Relaxed structures from a DFT study of an adatom of Al on free-standing monolayer GaS

They can include metastable forms and reference structures, such as a clean host or a free molecule. Learned potentials proposed many of the starting structures, and made any amorphous part.

A slab (AlGa72S72, charge -2, net moment 3 μB), relaxed in r2SCAN+rVV10:
145
Lattice="21.4627 0 0 -10.7314 18.5873 0 0 0 21" pbc="T T F"
S -0.019 2.087 6.659
S 3.564 2.058 6.699
S 7.151 2.063 6.696
S 10.735 2.063 6.696
S 14.322 2.058 6.699
S 17.905 2.087 6.658
S -1.788 5.166 6.71
S 1.786 5.163 6.698
S 5.362 5.161 6.696
S 8.943 5.163 6.695
S 12.524 5.161 6.696
S 16.1 5.163 6.698
S -3.576 8.263 6.698
S 0 8.263 6.698
S 3.576 8.262 6.698
S 7.154 8.265 6.696
S 10.732 8.265 6.696
S 14.311 8.262 6.697
S -5.363 11.358 6.698
S -1.788 11.359 6.7
S 1.787 11.358 6.698
S 5.365 11.362 6.698
S 8.943 11.374 6.699
S 12.521 11.362 6.698
S -7.151 14.455 6.709
S -3.575 14.455 6.698
S -0.001 14.455 6.698
S 3.575 14.455 6.711
S 7.126 14.463 6.659
S 10.76 14.462 6.658
S -8.934 17.527 6.659
S 5.357 17.527 6.659
S -5.367 17.552 6.698
S -1.788 17.552 6.697
S 1.791 17.552 6.698
S 8.943 17.554 6.757
Ga 0.018 0.011 7.845
Ga 17.868 0.011 7.845
Ga 1.749 3.072 7.769
Ga 5.347 3.087 7.766
Ga 8.943 3.092 7.766
Ga 12.539 3.087 7.766
Ga 16.138 3.071 7.769
Ga 19.674 3.073 7.785
Ga -3.574 6.19 7.775
Ga -0.002 6.19 7.775
Ga 3.566 6.192 7.77
Ga 7.15 6.198 7.766
Ga 10.737 6.199 7.766
Ga 14.321 6.192 7.77
Ga -5.363 9.295 7.771
Ga -1.788 9.291 7.773
Ga 1.787 9.295 7.772
Ga 5.364 9.306 7.77
Ga 8.943 9.315 7.766
Ga 12.523 9.306 7.77
Ga -7.157 12.397 7.775
Ga -3.579 12.393 7.773
Ga 0.002 12.393 7.773
Ga 3.581 12.396 7.776
Ga 7.157 12.44 7.77
Ga 10.729 12.44 7.769
Ga -5.371 15.489 7.775
Ga -1.788 15.487 7.772
Ga 1.795 15.49 7.776
Ga 5.387 15.502 7.786
Ga 8.943 15.467 7.846
Ga 12.499 15.501 7.785
Ga -7.197 18.565 7.769
Ga -3.586 18.579 7.77
Ga 0.01 18.579 7.77
Ga 3.621 18.565 7.77
Ga 1.737 3.047 10.205
Ga 16.149 3.047 10.205
Ga 19.675 3.049 10.236
Ga 5.346 3.086 10.201
Ga 8.943 3.092 10.202
Ga 12.54 3.087 10.201
Ga -0.002 6.184 10.211
Ga 3.564 6.188 10.206
Ga 7.15 6.199 10.202
Ga 10.737 6.199 10.202
Ga 14.323 6.188 10.205
Ga 17.888 6.184 10.211
Ga -5.364 9.294 10.209
Ga -1.788 9.29 10.21
Ga 1.788 9.294 10.209
Ga 5.366 9.31 10.206
Ga 8.943 9.316 10.202
Ga 12.521 9.309 10.205
Ga -3.58 12.393 10.21
Ga 0.004 12.393 10.21
Ga 3.586 12.399 10.212
Ga 14.3 12.399 10.211
Ga 7.173 12.461 10.205
Ga 10.714 12.461 10.204
Ga -5.377 15.493 10.211
Ga -1.788 15.488 10.209
Ga 1.8 15.493 10.212
Ga 5.408 15.513 10.236
Ga 12.478 15.514 10.235
Ga -7.224 18.567 10.205
Ga -3.591 18.579 10.206
Ga 0.014 18.579 10.206
Ga 3.647 18.568 10.205
Ga 8.944 15.749 10.315
Ga 7.379 18.457 10.316
Ga 10.506 18.457 10.315
S -0.004 2.06 11.321
S 3.566 2.059 11.268
S 7.151 2.065 11.272
S 10.735 2.065 11.273
S 14.32 2.059 11.268
S 17.891 2.06 11.32
S -1.788 5.165 11.278
S 1.788 5.154 11.274
S 5.364 5.16 11.272
S 8.943 5.163 11.271
S 12.522 5.16 11.273
S 16.099 5.154 11.274
S -3.578 8.261 11.282
S 0.001 8.261 11.282
S 3.579 8.26 11.276
S 7.156 8.264 11.273
S 10.73 8.264 11.273
S 14.308 8.26 11.276
S -5.365 11.358 11.281
S -1.788 11.359 11.28
S 1.788 11.358 11.282
S 5.373 11.364 11.275
S 8.943 11.371 11.268
S 12.513 11.364 11.273
S -7.152 14.455 11.277
S -3.576 14.457 11.281
S -0.001 14.457 11.282
S 3.575 14.455 11.279
S 7.157 14.463 11.322
S 10.73 14.463 11.321
S -8.95 17.553 11.321
S -5.374 17.558 11.274
S -1.788 17.556 11.276
S 1.797 17.558 11.274
S 5.372 17.553 11.321
S 8.94 17.555 12.09
Al 8.913 17.56 14.342

A slab (AlGa72S72, charge -2, net moment 1 μB), relaxed in r2SCAN+rVV10:
145
Lattice="21.4627 0 0 -10.7314 18.5873 0 0 0 21" pbc="T T F"
S -3.418 14.403 7.198
S 3.641 14.402 7.278
S 1.773 17.612 7.279
S 0.013 2.055 7.42
S 3.581 2.053 7.394
S 7.149 2.067 7.42
S 10.721 2.078 7.38
S 14.314 2.08 7.364
S 17.893 2.062 7.385
S 1.795 5.147 7.414
S -1.782 5.157 7.392
S 5.37 5.152 7.416
S 8.942 5.166 7.39
S 12.521 5.171 7.382
S 16.103 5.171 7.379
S 0.016 8.244 7.384
S 3.587 8.248 7.396
S -3.562 8.266 7.381
S 7.163 8.251 7.394
S 10.736 8.262 7.39
S 14.315 8.27 7.385
S 1.81 11.34 7.38
S 5.39 11.337 7.381
S -5.354 11.365 7.387
S -1.737 11.354 7.403
S 8.962 11.356 7.401
S 12.522 11.363 7.411
S -7.131 14.45 7.375
S 0.108 14.485 7.354
S 7.188 14.451 7.382
S 10.757 14.458 7.387
S -1.793 17.548 7.404
S 8.958 17.545 7.409
S -5.354 17.555 7.373
S 5.369 17.55 7.358
S -8.926 17.545 7.477
Ga 12.519 3.094 8.446
Ga 16.096 3.095 8.447
Ga -3.546 12.442 8.403
Ga 0.056 12.447 8.443
Ga 3.6 12.395 8.432
Ga -5.188 15.407 8.446
Ga -1.727 15.446 8.426
Ga 5.354 15.473 8.423
Ga 1.939 15.564 8.419
Ga 0.006 18.578 8.437
Ga 3.556 18.562 8.419
Ga -1.78 3.087 8.469
Ga 1.826 3.065 8.491
Ga 5.338 3.069 8.493
Ga 8.936 3.099 8.471
Ga -3.571 6.201 8.456
Ga 0.009 6.185 8.47
Ga 3.583 6.184 8.479
Ga 7.158 6.19 8.475
Ga 10.729 6.197 8.462
Ga 14.311 6.204 8.453
Ga -5.353 9.31 8.454
Ga -1.765 9.295 8.454
Ga 1.797 9.287 8.461
Ga 5.379 9.285 8.466
Ga 8.949 9.297 8.468
Ga 12.523 9.305 8.467
Ga -7.142 12.427 8.472
Ga 7.17 12.394 8.457
Ga 10.743 12.43 8.48
Ga 8.985 15.463 8.473
Ga -10.722 18.573 8.509
Ga -3.603 18.561 8.481
Ga 7.154 18.57 8.451
Ga -8.845 15.486 8.562
Ga -7.108 18.509 8.566
Ga -6.265 16.006 10.505
Ga -3.619 12.466 10.843
Ga 1.749 15.49 10.838
Ga 3.542 18.544 10.849
Ga 21.442 -0.001 10.942
Ga 1.805 3.094 10.934
Ga 5.338 3.081 10.938
Ga 8.931 3.094 10.903
Ga 12.514 3.086 10.883
Ga 16.083 3.087 10.883
Ga 19.668 3.094 10.904
Ga -0.004 6.196 10.905
Ga 3.577 6.195 10.916
Ga 7.155 6.195 10.91
Ga 10.726 6.195 10.898
Ga 14.305 6.2 10.891
Ga 17.877 6.194 10.892
Ga -5.367 9.309 10.888
Ga -1.795 9.255 10.888
Ga 1.783 9.295 10.897
Ga 5.364 9.294 10.901
Ga 8.938 9.296 10.903
Ga 12.512 9.304 10.9
Ga -7.163 12.444 10.913
Ga 0.021 12.425 10.88
Ga 3.571 12.407 10.875
Ga 7.148 12.397 10.895
Ga 10.72 12.42 10.926
Ga -1.826 15.436 10.877
Ga 5.303 15.483 10.85
Ga 8.93 15.464 10.917
Ga -3.628 18.55 10.919
Ga -0.005 18.559 10.873
Ga 7.135 18.572 10.886
Ga 3.573 0.005 10.981
Ga 12.496 15.476 10.978
S 14.301 2.051 11.944
S -5.353 11.366 11.946
S -1.799 11.352 11.9
S -1.786 17.52 11.931
S 5.336 17.545 11.936
S -0.018 2.084 11.995
S 7.159 2.066 11.978
S 10.729 2.054 11.954
S 17.87 2.059 11.961
S -1.801 5.166 11.973
S 1.776 5.182 11.987
S 5.37 5.175 11.988
S 8.947 5.165 11.982
S 12.52 5.158 11.96
S 16.09 5.157 11.961
S -3.588 8.253 11.972
S -0.003 8.261 11.982
S 3.572 8.267 11.979
S 7.151 8.263 11.98
S 10.728 8.256 11.975
S 14.31 8.263 11.964
S 1.791 11.36 11.957
S 5.354 11.36 11.96
S 8.926 11.35 11.976
S 12.51 11.351 11.972
S 3.543 14.456 11.951
S 7.105 14.457 11.956
S 1.779 17.545 11.959
S 8.902 17.546 11.983
S -8.995 17.575 12.036
S 3.557 2.138 12.083
S -7.194 14.418 12.063
S -3.533 14.404 12.055
S -0.087 14.394 12.096
S 10.643 14.431 12.07
S -5.355 17.595 12.073
Al -2.069 13.469 13.802

A slab (AlGa72S72, charge +2, net moment 1 μB), relaxed in HSE06:
145
Lattice="21.5908 0 0 -10.7954 18.6982 0 0 0 21" pbc="T T F"
S -8.972 17.645 7.15
S 0 2.106 7.15
S 3.606 2.082 7.195
S 7.2 2.082 7.209
S 10.796 2.078 7.215
S 14.392 2.082 7.209
S 17.985 2.082 7.197
S -1.805 5.195 7.208
S 1.805 5.195 7.208
S 5.403 5.194 7.209
S 8.998 5.195 7.21
S 12.593 5.195 7.21
S 16.188 5.194 7.21
S -3.609 8.302 7.202
S 0 8.295 7.199
S 3.609 8.302 7.201
S 7.198 8.31 7.215
S 10.796 8.309 7.21
S 14.394 8.31 7.216
S -5.411 11.422 7.202
S 5.41 11.422 7.201
S 8.999 11.422 7.209
S 12.592 11.422 7.21
S -7.199 14.538 7.208
S 7.2 14.538 7.209
S 10.796 14.535 7.197
S -3.612 14.551 7.199
S 3.612 14.551 7.199
S 8.972 17.646 7.15
S -5.394 17.664 7.208
S -1.802 17.673 7.201
S 1.801 17.673 7.201
S 5.395 17.665 7.209
S -1.821 11.414 7.311
S 1.821 11.414 7.31
S 0 14.568 7.31
Ga 0 0 8.106
Ga 3.596 0.006 8.242
Ga 17.996 0.006 8.243
Ga 1.803 3.112 8.242
Ga 19.788 3.112 8.243
Ga 0 12.466 8.199
Ga 9.003 15.582 8.243
Ga 12.589 15.581 8.243
Ga 7.196 0.016 8.276
Ga 10.795 0.009 8.28
Ga 14.394 0.016 8.276
Ga 5.407 3.122 8.271
Ga 8.999 3.124 8.279
Ga 12.592 3.124 8.279
Ga 16.184 3.122 8.272
Ga 0 6.213 8.27
Ga 3.612 6.224 8.276
Ga 7.205 6.231 8.279
Ga 10.795 6.233 8.279
Ga 14.386 6.232 8.279
Ga 17.979 6.224 8.276
Ga -1.809 9.276 8.283
Ga 1.809 9.276 8.283
Ga 5.406 9.345 8.28
Ga 9.001 9.343 8.279
Ga 12.59 9.343 8.279
Ga 16.185 9.345 8.28
Ga -3.667 12.494 8.283
Ga 3.667 12.494 8.283
Ga 7.211 12.458 8.276
Ga 10.796 12.456 8.272
Ga 14.38 12.458 8.276
Ga -5.414 15.592 8.27
Ga -1.858 15.627 8.283
Ga 1.858 15.627 8.283
Ga 5.414 15.591 8.27
Ga 0.001 0.001 10.545
Ga 3.627 0.03 10.71
Ga 7.197 0.018 10.741
Ga 10.795 0.01 10.744
Ga 14.392 0.018 10.741
Ga 17.963 0.031 10.71
Ga 1.84 3.126 10.71
Ga 5.42 3.129 10.736
Ga 9.001 3.125 10.742
Ga 12.589 3.125 10.742
Ga 16.17 3.13 10.736
Ga 19.752 3.125 10.71
Ga 0 6.21 10.734
Ga 3.614 6.224 10.741
Ga 7.206 6.233 10.742
Ga 10.795 6.233 10.743
Ga 14.384 6.233 10.743
Ga 17.977 6.225 10.742
Ga -1.808 9.275 10.738
Ga 1.808 9.275 10.738
Ga 5.406 9.344 10.744
Ga 9.001 9.34 10.742
Ga 12.59 9.341 10.743
Ga 16.185 9.344 10.745
Ga 10.795 12.439 10.736
Ga -3.668 12.495 10.738
Ga 3.667 12.495 10.738
Ga 7.211 12.455 10.741
Ga 14.379 12.457 10.742
Ga 9.008 15.541 10.71
Ga 12.583 15.544 10.711
Ga -5.417 15.593 10.734
Ga -1.859 15.627 10.738
Ga 1.859 15.627 10.738
Ga 5.417 15.593 10.734
Ga 0 12.466 10.821
S 0.001 2.025 11.742
S -1.821 11.414 11.712
S 1.821 11.414 11.713
S 0 14.568 11.713
S -9.041 17.687 11.742
S 9.042 17.686 11.74
S 3.605 2.081 11.802
S 7.199 2.083 11.813
S 10.795 2.078 11.81
S 14.392 2.083 11.813
S 17.986 2.081 11.802
S -1.8 5.176 11.802
S 1.8 5.177 11.801
S 5.403 5.193 11.813
S 8.997 5.195 11.814
S 12.593 5.195 11.815
S 16.188 5.193 11.814
S -3.607 8.299 11.824
S 0 8.287 11.821
S 3.607 8.299 11.823
S 7.197 8.31 11.81
S 10.795 8.308 11.815
S 14.393 8.31 11.811
S -5.412 11.425 11.824
S 5.412 11.425 11.823
S 8.999 11.423 11.813
S 12.591 11.423 11.814
S 10.796 14.537 11.802
S -7.213 14.551 11.801
S -3.619 14.555 11.821
S 3.619 14.555 11.82
S 7.212 14.551 11.801
S -5.412 17.669 11.801
S -1.805 17.673 11.823
S 1.804 17.673 11.823
S 5.412 17.669 11.801
Al 21.584 -0.001 13.85

A slab (AlGa72S72, charge +1), relaxed in HSE06:
145
Lattice="21.5908 0 0 -10.7954 18.6982 0 0 0 21" pbc="T T F"
S 0.01 2.084 7.231
S 17.982 2.084 7.231
S -1.799 5.215 7.236
S -8.979 17.65 7.237
S 5.38 17.65 7.237
S 8.996 17.649 7.231
S 3.602 2.081 7.27
S 7.197 2.08 7.272
S 10.795 2.08 7.273
S 14.39 2.08 7.27
S 1.803 5.197 7.27
S 5.399 5.195 7.273
S 8.996 5.195 7.273
S 12.593 5.195 7.273
S 16.189 5.197 7.27
S -3.601 8.314 7.269
S 0.002 8.314 7.269
S 3.6 8.311 7.272
S 7.197 8.311 7.273
S 10.795 8.311 7.273
S 14.392 8.311 7.272
S -5.399 11.427 7.271
S -1.799 11.428 7.269
S 1.8 11.427 7.271
S 5.399 11.426 7.272
S 8.996 11.426 7.273
S 12.594 11.426 7.272
S -7.195 14.54 7.269
S -3.598 14.543 7.269
S -0.001 14.543 7.27
S 3.596 14.54 7.269
S 7.197 14.54 7.27
S 10.795 14.54 7.27
S -5.394 17.66 7.269
S -1.799 17.661 7.271
S 1.795 17.66 7.269
Ga -1.799 3.132 8.249
Ga -10.783 18.692 8.249
Ga 7.184 18.691 8.249
Ga 3.605 -0.002 8.323
Ga 7.201 0.002 8.337
Ga 10.791 0.002 8.337
Ga 14.387 -0.002 8.323
Ga 1.803 3.119 8.312
Ga 5.406 3.122 8.338
Ga 8.996 3.12 8.338
Ga 12.586 3.122 8.338
Ga 16.189 3.119 8.312
Ga -3.6 6.24 8.323
Ga 0.001 6.24 8.322
Ga 3.607 6.238 8.338
Ga 7.2 6.235 8.339
Ga 10.792 6.235 8.339
Ga 14.385 6.238 8.338
Ga 5.4 9.349 8.338
Ga 8.996 9.346 8.339
Ga 12.592 9.349 8.338
Ga -5.401 9.352 8.337
Ga -1.799 9.354 8.334
Ga 1.802 9.352 8.337
Ga -7.196 12.462 8.337
Ga -3.598 12.466 8.336
Ga 0 12.466 8.336
Ga 3.598 12.462 8.337
Ga 7.197 12.457 8.338
Ga 10.795 12.457 8.338
Ga -8.991 15.578 8.323
Ga -5.394 15.58 8.333
Ga -1.799 15.582 8.336
Ga 1.795 15.58 8.334
Ga 5.392 15.578 8.323
Ga 8.996 15.578 8.312
Ga -1.799 3.167 10.699
Ga -10.753 18.673 10.7
Ga 7.154 18.673 10.7
Ga 3.609 0.001 10.785
Ga 7.201 0.002 10.798
Ga 10.791 0.002 10.799
Ga 14.383 0.001 10.785
Ga 1.856 3.15 10.781
Ga 5.413 3.124 10.8
Ga 8.996 3.121 10.801
Ga 12.58 3.124 10.801
Ga 16.136 3.15 10.781
Ga -3.605 6.243 10.785
Ga 0.006 6.243 10.785
Ga 3.612 6.243 10.8
Ga 7.201 6.236 10.802
Ga 10.791 6.236 10.802
Ga 14.38 6.243 10.8
Ga 5.401 9.348 10.801
Ga 8.996 9.345 10.802
Ga 12.591 9.348 10.801
Ga -5.402 9.352 10.799
Ga -1.799 9.353 10.795
Ga 1.803 9.352 10.799
Ga 7.195 12.45 10.801
Ga 10.797 12.45 10.801
Ga -7.197 12.462 10.799
Ga -3.598 12.466 10.798
Ga 0 12.466 10.798
Ga 3.598 12.462 10.799
Ga 8.996 15.518 10.781
Ga -8.991 15.572 10.785
Ga -5.395 15.581 10.795
Ga -1.799 15.582 10.798
Ga 1.796 15.581 10.795
Ga 5.392 15.572 10.785
S -0.029 2.062 11.8
S 18.02 2.062 11.8
S -1.799 5.181 11.846
S -9.008 17.667 11.846
S 5.409 17.667 11.846
S 8.996 17.693 11.802
S 3.6 2.077 11.865
S 7.198 2.078 11.869
S 10.794 2.078 11.869
S 14.392 2.077 11.865
S 1.798 5.197 11.865
S 5.399 5.196 11.87
S 8.996 5.195 11.871
S 12.593 5.196 11.87
S 16.194 5.197 11.865
S -3.598 8.305 11.861
S -0.001 8.305 11.861
S 3.599 8.312 11.87
S 7.197 8.311 11.87
S 10.795 8.311 11.871
S 14.393 8.312 11.87
S -5.398 11.427 11.866
S -1.799 11.426 11.865
S 1.799 11.427 11.866
S 5.397 11.427 11.87
S 8.996 11.425 11.87
S 12.595 11.427 11.87
S -7.201 14.547 11.861
S -3.6 14.545 11.865
S 0.001 14.545 11.865
S 3.603 14.547 11.861
S 7.195 14.543 11.865
S 10.798 14.543 11.865
S -5.403 17.662 11.861
S -1.799 17.66 11.866
S 1.804 17.662 11.861
Al 19.793 1.046 13.769

A slab (AlGa72S72, charge +1), relaxed in HSE06:
145
Lattice="21.5908 0 0 -10.7954 18.6982 0 0 0 21" pbc="T T F"
S 0.001 2.112 7.205
S -8.965 17.642 7.2
S 8.967 17.642 7.205
S 3.609 2.083 7.256
S 7.203 2.079 7.274
S 10.796 2.077 7.278
S 14.389 2.078 7.274
S 17.983 2.083 7.255
S -1.802 5.203 7.269
S 1.803 5.203 7.27
S 5.402 5.198 7.275
S 8.998 5.194 7.277
S 12.594 5.194 7.277
S 16.19 5.197 7.274
S -3.599 8.312 7.279
S 0.001 8.314 7.277
S 3.6 8.312 7.28
S 7.197 8.31 7.278
S 10.796 8.308 7.277
S 14.395 8.31 7.278
S -5.396 11.424 7.278
S -1.798 11.426 7.28
S 1.8 11.426 7.28
S 5.397 11.424 7.28
S 8.995 11.421 7.275
S 12.597 11.421 7.274
S -7.19 14.534 7.268
S -3.594 14.541 7.276
S 0.001 14.542 7.28
S 3.596 14.541 7.277
S 7.191 14.535 7.269
S 10.795 14.531 7.256
S -5.387 17.658 7.267
S -1.796 17.659 7.279
S 1.798 17.659 7.279
S 5.388 17.657 7.269
Ga 0.002 -0.001 8.141
Ga 3.607 0.001 8.296
Ga 7.207 0.003 8.339
Ga 10.796 0.002 8.345
Ga 14.385 0.004 8.34
Ga 17.985 0.002 8.298
Ga 1.806 3.122 8.298
Ga 5.412 3.124 8.333
Ga 9.002 3.12 8.343
Ga 12.59 3.12 8.343
Ga 16.181 3.123 8.332
Ga 19.786 3.122 8.297
Ga 0 6.24 8.334
Ga 3.607 6.239 8.341
Ga 7.204 6.235 8.343
Ga 10.796 6.232 8.344
Ga 14.389 6.235 8.343
Ga 17.985 6.239 8.34
Ga 5.4 9.348 8.346
Ga 8.998 9.342 8.344
Ga 12.595 9.342 8.343
Ga 16.192 9.348 8.345
Ga -1.8 9.351 8.345
Ga 1.801 9.351 8.345
Ga 10.796 12.449 8.333
Ga -3.596 12.463 8.344
Ga 0.001 12.465 8.346
Ga 3.597 12.463 8.345
Ga 7.196 12.455 8.341
Ga 14.396 12.455 8.339
Ga -8.993 15.574 8.295
Ga -5.39 15.577 8.332
Ga -1.796 15.581 8.345
Ga 1.797 15.581 8.345
Ga 5.391 15.578 8.334
Ga 8.994 15.573 8.298
Ga -0.001 0.001 10.573
Ga 3.639 0.03 10.762
Ga 7.207 0.005 10.802
Ga 10.796 0.002 10.808
Ga 14.384 0.005 10.803
Ga 17.954 0.029 10.764
Ga 1.845 3.136 10.764
Ga 5.424 3.131 10.797
Ga 9.004 3.121 10.805
Ga 12.588 3.121 10.805
Ga 16.167 3.132 10.796
Ga 19.747 3.135 10.764
Ga 0.001 6.236 10.794
Ga 3.609 6.238 10.803
Ga 7.205 6.236 10.806
Ga 10.796 6.233 10.807
Ga 14.386 6.236 10.805
Ga 17.983 6.238 10.802
Ga -1.799 9.35 10.807
Ga 1.8 9.349 10.807
Ga 5.4 9.348 10.809
Ga 8.997 9.341 10.806
Ga 12.595 9.34 10.806
Ga 16.191 9.348 10.808
Ga 10.796 12.435 10.797
Ga -3.598 12.464 10.806
Ga 0 12.465 10.808
Ga 3.599 12.464 10.807
Ga 7.197 12.454 10.803
Ga 14.395 12.454 10.802
Ga 9.003 15.532 10.764
Ga 12.589 15.531 10.762
Ga -5.394 15.58 10.792
Ga -1.798 15.582 10.806
Ga 1.799 15.582 10.807
Ga 5.395 15.58 10.794
S 0.001 2.02 11.783
S -9.045 17.688 11.78
S 9.046 17.688 11.784
S 3.605 2.081 11.857
S 7.2 2.079 11.872
S 10.796 2.078 11.875
S 14.391 2.079 11.872
S 17.986 2.081 11.856
S -1.797 5.179 11.86
S 1.797 5.179 11.86
S 5.401 5.195 11.873
S 8.998 5.194 11.875
S 12.594 5.194 11.875
S 16.19 5.195 11.872
S -3.598 8.307 11.874
S 0 8.302 11.871
S 3.598 8.307 11.875
S 7.198 8.31 11.876
S 10.796 8.309 11.875
S 14.394 8.31 11.875
S -5.4 11.428 11.874
S -1.8 11.426 11.874
S 1.801 11.426 11.875
S 5.4 11.428 11.875
S 8.997 11.423 11.873
S 12.595 11.423 11.872
S -3.605 14.547 11.87
S 0 14.544 11.875
S 3.606 14.547 11.872
S 10.796 14.536 11.857
S -7.208 14.552 11.858
S 7.209 14.552 11.86
S -5.411 17.664 11.858
S -1.802 17.66 11.874
S 1.802 17.66 11.875
S 5.412 17.665 11.86
Al -10.786 18.693 13.8

A slab (AlGa72S72, net moment 1 μB), relaxed in HSE06:
145
Lattice="21.5908 0 0 -10.7954 18.6982 0 0 0 21" pbc="T T F"
S 14.336 2.032 7.151
S 10.773 2.074 7.248
S 12.593 5.194 7.239
S 16.202 5.265 7.158
S 14.385 8.332 7.248
S -0.041 2.094 7.313
S 3.578 2.08 7.283
S 7.181 2.077 7.264
S 17.925 2.113 7.251
S -1.805 5.184 7.304
S 1.791 5.193 7.288
S 5.388 5.195 7.275
S 8.987 5.194 7.255
S -3.595 8.325 7.269
S -0.004 8.304 7.286
S 3.593 8.309 7.283
S 7.19 8.312 7.269
S 10.789 8.315 7.255
S -5.4 11.436 7.265
S -1.798 11.429 7.275
S 1.798 11.425 7.284
S 5.394 11.428 7.282
S 8.99 11.431 7.274
S 12.586 11.439 7.262
S -7.203 14.548 7.272
S -3.602 14.544 7.271
S -0.003 14.539 7.274
S 3.6 14.544 7.283
S 7.193 14.546 7.284
S 10.783 14.556 7.28
S 1.786 17.646 7.265
S -8.998 17.659 7.26
S -5.406 17.661 7.272
S -1.81 17.655 7.263
S 5.403 17.664 7.302
S 8.961 17.683 7.318
Ga 0.001 0 8.313
Ga 3.593 -0.001 8.337
Ga 7.194 0.002 8.332
Ga 10.787 0.004 8.323
Ga 14.373 0.017 8.315
Ga 1.78 3.119 8.348
Ga 5.392 3.117 8.337
Ga 8.991 3.116 8.322
Ga 12.607 3.104 8.29
Ga 16.05 3.197 8.263
Ga 3.595 6.232 8.348
Ga 7.198 6.232 8.331
Ga 10.798 6.23 8.311
Ga 14.408 6.229 8.292
Ga 17.966 6.239 8.323
Ga 1.794 9.347 8.349
Ga 5.395 9.348 8.343
Ga 8.996 9.346 8.33
Ga -1.804 9.354 8.344
Ga 12.591 9.354 8.321
Ga 16.184 9.353 8.325
Ga -3.601 12.466 8.336
Ga -0.004 12.466 8.345
Ga 3.595 12.467 8.348
Ga 7.194 12.465 8.346
Ga 10.791 12.468 8.335
Ga 14.39 12.465 8.331
Ga -9 15.585 8.336
Ga -5.4 15.582 8.335
Ga -1.802 15.583 8.336
Ga 1.792 15.581 8.342
Ga 8.984 15.589 8.345
Ga 17.952 0.079 8.36
Ga 19.7 3.108 8.361
Ga -0.008 6.23 8.356
Ga 5.395 15.584 8.352
Ga 16.212 3.128 10.715
Ga 7.206 0.001 10.793
Ga 10.796 0.01 10.785
Ga 14.389 0.031 10.781
Ga 17.973 0.061 10.827
Ga 1.855 3.135 10.811
Ga 5.417 3.117 10.798
Ga 9.009 3.115 10.783
Ga 12.635 3.11 10.75
Ga 19.722 3.1 10.826
Ga -0.006 6.225 10.814
Ga 3.604 6.235 10.81
Ga 7.205 6.231 10.792
Ga 10.803 6.227 10.771
Ga 14.411 6.211 10.752
Ga 17.962 6.223 10.788
Ga -1.806 9.347 10.804
Ga 1.794 9.346 10.81
Ga 5.398 9.346 10.804
Ga 9 9.34 10.792
Ga 12.598 9.342 10.782
Ga 16.183 9.345 10.787
Ga 10.803 12.447 10.797
Ga -3.6 12.462 10.798
Ga -0.003 12.467 10.806
Ga 3.596 12.467 10.809
Ga 7.196 12.455 10.808
Ga 14.395 12.457 10.793
Ga 9.008 15.516 10.807
Ga -8.986 15.57 10.799
Ga -5.392 15.578 10.796
Ga -1.797 15.584 10.797
Ga 1.799 15.589 10.802
Ga 5.4 15.584 10.81
Ga -10.744 18.67 10.76
Ga -7.182 18.693 10.8
S 0.022 2.058 11.842
S 10.807 2.085 11.838
S 14.414 2.093 11.841
S 9.005 5.193 11.849
S 12.604 5.187 11.817
S 10.799 8.301 11.848
S 14.388 8.304 11.84
S 9.024 17.644 11.833
S 3.624 2.071 11.877
S 7.21 2.078 11.86
S -1.817 5.187 11.864
S 1.803 5.195 11.888
S 5.406 5.193 11.866
S 16.18 5.189 11.851
S -3.608 8.307 11.854
S -0.006 8.305 11.875
S 3.599 8.31 11.875
S 7.2 8.307 11.863
S -5.399 11.423 11.859
S -1.803 11.426 11.869
S 1.796 11.426 11.873
S 5.396 11.423 11.873
S 9 11.417 11.864
S 12.598 11.417 11.86
S -7.192 14.537 11.862
S -3.596 14.542 11.863
S 0 14.547 11.868
S 3.599 14.547 11.874
S 7.197 14.535 11.885
S 10.812 14.522 11.876
S -8.981 17.649 11.876
S -5.389 17.657 11.863
S -1.795 17.662 11.859
S 1.801 17.671 11.851
S 5.393 17.671 11.859
S 18.202 1.952 12.162
Al 19.945 0.937 13.849
